Relaxed surfaces of GeSe2O6 (Pa-3)

Miller indices refer to the conventional cell with roughly a = 7.8 Å. A slab's termination, or an adsorbate's site, needn't be the most stable one. Unless it was free, the lattice is the bulk crystal's, which may come from another functional.

A (100) slab (8 Ge, 48 O and 16 Se atoms), relaxed in r2SCAN+rVV10:
72
Lattice="7.747 0 0 0 7.747 0 0 0 29.3939" pbc="T T F"
O 6.927 2.381 5.073
Se 6.849 2.247 6.648
O 5.498 1.065 6.853
O 5.698 3.708 7.008
O 5.27 6.073 7.641
O 0.487 4.312 8.334
Ge 5.474 7.738 8.253
Se 5.662 4.594 8.496
O 3.811 0.121 8.895
O 7.035 0.248 8.949
O 4.097 4.059 8.964
Se 2.664 1.326 9.423
Se 1.367 5.242 9.352
O 1.719 0.234 10.292
O 1.955 4.03 10.488
O 0.138 5.89 10.46
O 3.596 1.981 10.682
Ge 7.607 7.713 10.688
Ge 3.752 3.865 10.847
O 7.458 1.829 10.991
O 5.62 3.627 11.072
O 3.991 5.704 11.051
O 5.771 7.486 11.1
Se 6.372 2.495 12.123
Se 5.061 6.388 12.198
O 0.24 7.578 12.556
O 3.512 3.689 12.699
O 7.458 3.624 12.82
O 3.928 7.481 12.87
Se 1.232 6.43 13.339
Se 2.429 2.569 13.41
O 0.048 5.743 14.375
O 3.552 1.851 14.483
O 1.733 3.663 14.535
O 1.888 7.507 14.514
Ge 7.612 3.888 14.668
Ge 3.739 7.733 14.726
O 5.606 0.211 14.859
O 7.425 2.022 14.911
O 5.762 4.114 14.88
O 3.921 5.878 15.019
Se 6.302 1.304 15.984
Se 5.106 5.191 16.055
O 0.055 4.139 16.524
O 3.585 0.249 16.574
O 7.386 0.185 16.695
O 4.114 4.043 16.838
Se 1.188 5.232 17.196
Se 2.498 1.378 17.271
O 1.746 0.246 18.322
O 1.897 4.134 18.294
O 0.117 5.916 18.343
O 3.585 2.044 18.402
Ge 7.626 0.008 18.547
O 7.47 1.893 18.712
Ge 3.733 3.908 18.706
O 4.012 5.73 18.934
O 5.829 7.59 18.906
O 5.592 3.64 19.102
Se 6.538 2.547 19.971
Se 5.241 6.378 20.042
O 3.162 3.625 20.445
O 0.223 7.562 20.43
O 7.685 3.753 20.499
Se 1.789 7.026 20.898
Ge 1.6 3.883 21.141
O 4.36 7.308 21.06
O 1.396 5.547 21.753
O 1.825 0.166 22.386
O 1.625 2.808 22.541
Se 2.976 1.627 22.746
O 3.054 1.492 24.321

A (100) slab (8 Ge, 48 O and 16 Se atoms), relaxed in r2SCAN+rVV10:
72
Lattice="7.747 0 0 0 7.747 0 0 0 29.5455" pbc="T T F"
O 3.165 0.579 6.412
O 0.708 4.452 6.412
Se 2.371 1.59 7.358
Se 1.502 5.464 7.358
O 3.755 2.314 8.299
O 0.119 6.188 8.299
O 1.833 0.471 8.687
O 2.041 4.344 8.687
Ge 0.116 0.046 9.089
O 7.479 1.861 9.057
Ge 3.757 3.92 9.089
O 4.141 5.735 9.057
O 5.676 3.752 9.23
O 5.944 7.625 9.23
Se 6.377 2.544 10.195
Se 5.243 6.417 10.195
O 3.587 3.581 10.874
O 0.286 7.455 10.874
O 7.552 3.553 10.97
O 4.069 7.426 10.97
Se 2.526 2.421 11.575
Se 1.347 6.294 11.575
O 3.675 1.73 12.634
O 0.199 5.604 12.634
O 1.831 3.509 12.691
O 2.042 7.382 12.691
Ge 7.715 3.734 12.829
Ge 3.905 7.607 12.829
O 5.755 0.059 13.029
O 7.544 1.875 13.036
O 5.865 3.932 13.029
O 4.076 5.749 13.036
Se 6.459 1.157 14.145
Se 5.161 5.031 14.145
O 3.705 0.068 14.698
O 0.169 3.941 14.698
O 7.578 0.068 14.847
O 4.042 3.941 14.847
Se 2.586 1.157 15.401
Se 1.288 5.031 15.401
O 1.882 0.059 16.516
O 3.671 1.875 16.509
O 1.992 3.932 16.516
O 0.203 5.749 16.509
Ge 3.842 3.734 16.716
Ge 0.032 7.607 16.716
O 7.548 1.73 16.912
O 5.705 3.509 16.855
O 4.072 5.604 16.912
O 5.916 7.382 16.855
Se 6.4 2.421 17.971
Se 5.221 6.294 17.971
O 3.678 3.553 18.576
O 0.195 7.426 18.576
O 7.461 3.581 18.672
O 4.16 7.455 18.672
Se 2.504 2.544 19.35
Se 1.37 6.417 19.35
O 1.803 3.752 20.316
O 2.071 7.625 20.316
Ge 3.99 0.046 20.457
O 3.606 1.861 20.488
Ge 7.631 3.92 20.457
O 0.268 5.735 20.488
O 5.706 0.471 20.858
O 5.914 4.344 20.858
O 7.628 2.314 21.246
O 3.992 6.188 21.246
Se 6.245 1.59 22.187
Se 5.376 5.464 22.187
O 7.039 0.579 23.133
O 4.582 4.452 23.133

A (111) slab (12 Ge, 72 O and 24 Se atoms), relaxed in r2SCAN+rVV10 with the first 48 atoms held:
108
Lattice="10.9559 0 0 5.4779 9.488 0 0 0 29.1791" pbc="T T F"
O 12.133 2.491 11.423
O 7.046 7.223 11.423
O 13.688 9.263 11.423
Se 4.583 0.517 11.6
Se 8.217 3.71 11.6
Se 3.634 5.261 11.6
Se 11.851 2.646 13.106
Se 7.322 7.39 13.106
Se 13.695 8.94 13.106
O 4.3 0.672 13.284
O 8.224 3.388 13.284
O 3.91 5.428 13.284
O 6.939 0.516 13.521
O 9.502 0.512 13.51
O 1.171 1.003 13.51
O 2.456 3.221 13.521
O 7.039 5.751 13.521
O 5.761 7.972 13.51
O 9.678 5.58 13.747
O 12.241 5.591 13.747
O 10.949 7.805 13.747
Ge 0 0 14.59
Ge 5.478 0 14.59
Se 5.478 3.163 14.568
Ge 2.739 4.744 14.59
Ge 8.217 4.744 14.59
Se 10.956 6.325 14.611
O 5.485 1.683 15.433
O 4.193 3.897 15.433
O 6.756 3.908 15.433
O 10.672 1.516 15.669
O 9.394 3.737 15.659
O 13.978 6.267 15.659
O 15.263 8.485 15.669
O 6.932 8.976 15.669
O 9.495 8.972 15.659
O 12.524 4.06 15.895
O 8.21 6.1 15.895
O 12.133 8.816 15.895
Se 2.739 0.548 16.073
Se 9.112 2.098 16.073
Se 4.583 6.842 16.073
Se 12.8 4.227 17.579
Se 8.217 5.778 17.579
Se 11.851 8.971 17.579
O 2.746 0.226 17.756
O 9.388 2.265 17.756
O 4.3 6.998 17.756
O 6.455 0.634 6.823
O 2.799 3.581 6.823
O 7.179 5.274 6.823
Se 7.06 0.957 8.258
Se 2.776 2.896 8.258
Se 6.598 5.636 8.258
O 12.26 3.809 9.004
O 8.125 6.454 9.004
O 12.483 8.713 9.004
O 10.93 1.504 9.189
O 5.643 1.554 9.152
O 4.002 3.824 9.152
O 6.788 4.11 9.152
O 15.144 8.714 9.189
O 6.793 8.758 9.189
Se 10.956 6.325 9.602
Se 0 0 10.033
Ge 11.054 3.133 10.117
Ge 5.478 3.163 10.08
Ge 8.143 7.836 10.117
Ge 13.671 8.006 10.117
O 10.496 4.903 10.475
O 12.418 6.638 10.475
O 9.954 7.435 10.475
O 9.506 2.657 11.064
O 14.858 6.904 11.064
O 8.504 9.416 11.064
O 4.314 2.158 11.266
O 6.93 2.657 11.266
O 5.19 4.673 11.266
O 11.244 4.815 17.913
O 9.504 6.831 17.913
O 12.12 7.33 17.913
O 7.93 0.072 18.115
O 1.576 2.584 18.115
O 6.928 6.831 18.115
O 6.48 2.053 18.704
O 4.016 2.85 18.704
O 5.938 4.585 18.704
Se 0 0 19.146
Ge 2.763 1.482 19.062
Ge 8.291 1.652 19.062
Ge 10.956 6.325 19.1
Ge 5.38 6.355 19.062
Se 5.478 3.163 19.577
O 9.641 0.73 19.99
O 1.289 0.774 19.99
O 9.645 5.378 20.027
O 12.432 5.664 20.027
O 10.79 7.934 20.027
O 5.503 7.984 19.99
O 3.951 0.775 20.175
O 8.309 3.034 20.175
O 4.173 5.679 20.175
Se 9.836 3.852 20.921
Se 13.657 6.592 20.921
Se 9.374 8.531 20.921
O 9.254 4.214 22.356
O 13.635 5.907 22.356
O 9.978 8.854 22.356

A (110) slab (8 Ge, 48 O and 16 Se atoms), relaxed in r2SCAN+rVV10 with the first 28 atoms held:
72
Lattice="7.747 0 0 0 10.9559 0 0 0 27.0279" pbc="T T F"
Se 5.177 0 11.249
O 2.013 2.732 11.861
Ge 3.873 2.739 12.144
Se 6.443 6.373 12.144
O 5.734 7.933 12.138
Ge 3.873 8.217 12.144
Se 1.304 10.061 12.144
O 2.013 8.5 12.151
O 5.734 2.746 12.428
Se 2.57 5.478 13.04
O 3.678 4.2 13.315
O 3.668 6.763 13.322
O 7.542 6.655 13.429
O 0.196 9.785 13.423
O 3.668 1.561 13.599
O 4.069 9.388 13.605
O 7.542 1.454 13.706
O 7.551 4.017 13.713
Se 6.443 2.739 13.988
O 1.861 5.471 14.6
Ge 0 0 14.883
O 1.861 0.283 14.89
Se 2.57 1.844 14.883
Ge 0 5.478 14.883
Se 5.177 9.112 14.883
O 5.886 10.672 14.877
O 5.886 5.485 15.167
Se 1.304 8.217 15.779
O 6.446 8.318 6.292
Se 6.545 8.284 7.869
O 4.244 3.551 8.102
O 3.83 7.003 8.129
O 0.104 9.832 8.074
O 7.726 7.025 8.186
O 6.081 5.158 9.186
Se 5.257 3.519 9.336
O 1.826 5.627 9.348
Se 2.723 7.251 9.26
Ge 0.03 5.674 9.433
Ge 7.657 10.786 9.474
O 5.902 0.153 9.667
O 0.825 1.231 10.004
Se 1.62 2.85 10.164
O 0.253 3.809 10.246
O 4.139 3.885 10.707
O 3.653 7.004 10.758
O 7.626 6.658 10.946
O 0.175 9.709 10.888
O 4.125 9.659 10.923
O 4.031 1.223 11.002
O 0.157 6.994 16.026
O 3.753 1.558 16.081
O 0.252 9.514 16.105
O 4.048 9.464 16.14
O 7.527 1.213 16.27
O 0.266 4.332 16.321
O 4.126 4.408 16.781
Se 5.494 5.367 16.864
O 4.699 6.986 17.024
O 2.029 8.064 17.361
Ge 3.903 2.543 17.595
Ge 3.784 8.387 17.554
O 5.7 2.59 17.68
Se 1.384 4.698 17.692
Se 6.596 0.966 17.768
O 2.208 3.059 17.842
O 3.853 1.192 18.841
O 7.704 1.214 18.899
O 0.371 4.665 18.926
O 3.977 9.34 18.954
Se 2.671 10.889 19.159
O 2.573 10.855 20.736

A (201) slab (12 Ge, 72 O and 24 Se atoms), relaxed in r2SCAN+rVV10 with the first 44 atoms held:
108
Lattice="7.747 0 0 0 17.3227 0 0 0 25.9864" pbc="T T F"
O 5.886 8.757 10.662
O 0.196 10.418 11.044
Se 6.443 15.573 10.978
O 0.196 1.892 11.111
O 4.069 1.573 11.411
Se 2.57 5.214 11.544
O 4.069 10.37 11.478
O 2.013 12.03 11.86
O 1.861 3.736 12.044
O 3.668 16.315 11.972
Ge 0 3.465 12.127
O 0.205 8.004 12.147
Se 5.177 9.244 12.144
Ge 3.873 12.126 12.127
Se 2.57 15.007 12.11
O 7.542 16.248 12.107
O 5.886 3.194 12.21
O 4.079 7.936 12.282
O 5.734 12.222 12.394
Se 5.177 1.715 12.71
O 3.678 5.356 12.844
O 3.678 13.882 12.776
O 7.551 5.037 13.143
O 7.551 13.834 13.211
Se 1.304 8.678 13.276
O 1.861 15.495 13.593
O 0.205 2.457 13.704
Se 1.304 1.149 13.842
O 4.079 2.389 13.84
O 2.013 7.2 13.776
O 5.734 6.658 13.943
Ge 3.873 6.929 13.859
O 3.668 11.469 13.879
Se 6.443 12.709 13.876
Ge 0 15.59 13.859
O 7.542 11.401 14.015
O 5.886 15.686 14.126
Se 6.443 5.18 14.442
O 0.196 0.024 14.508
O 0.196 8.821 14.576
O 4.069 8.502 14.875
O 4.069 17.299 14.943
Se 2.57 12.143 15.009
O 2.013 1.636 15.325
O 5.418 1.629 6.67
O 3.672 15.004 6.845
O 3.871 3.52 7.831
Se 2.632 15.658 7.849
O 1.419 14.067 7.93
O 4.047 11.776 7.961
Se 5.202 2.041 8.185
Se 2.438 7.897 8.208
O 3.908 8.463 8.441
O 6.089 13.449 8.404
O 0.219 1.194 8.569
O 2.616 6.117 8.634
O 3.998 0.908 8.741
Ge 3.919 4.926 8.785
Ge 7.715 13.931 8.834
O 5.625 5.507 8.866
Se 5.107 11.993 9.133
O 3.493 15.642 9.396
O 1.579 8.717 9.607
Se 1.249 1.741 9.687
O 7.498 6.98 9.684
O 7.6 15.486 9.695
O 0.252 12.796 10.228
O 1.982 0.276 10.343
Ge 3.78 17.269 10.324
Se 6.408 5.853 10.391
Se 1.372 11.516 10.384
O 4.106 12.777 10.374
O 3.736 4.485 10.514
O 7.49 4.551 10.511
Ge 7.744 8.633 10.495
O 5.684 16.999 10.461
Ge 3.87 1.761 15.491
O 3.616 5.842 15.476
O 7.609 5.908 15.473
O 1.81 10.717 15.525
Se 2.535 4.54 15.596
O 5.856 10.117 15.643
O 0.232 14.939 15.613
Se 5.246 16.201 15.602
Ge 7.654 10.448 15.663
O 4.126 14.92 15.759
O 3.625 3.413 16.303
Se 5.122 8.653 16.3
O 3.726 12.231 16.291
O 5.453 1.677 16.38
O 7.367 12.075 16.591
Se 1.233 15.723 16.853
O 1.752 4.886 17.12
Ge 0.046 5.468 17.202
O 0.124 9.485 17.245
Ge 3.842 13.785 17.153
O 6.489 4.277 17.353
O 4.092 9.2 17.417
O 0.034 1.931 17.545
O 2.216 14.268 17.582
Se 6.312 2.497 17.779
Se 1.329 8.352 17.801
O 0.174 15.94 18.025
Se 6.505 12.058 18.137
O 5.292 13.649 18.056
O 7.744 6.874 18.156
O 7.546 12.712 19.141
O 1.545 8.764 19.316
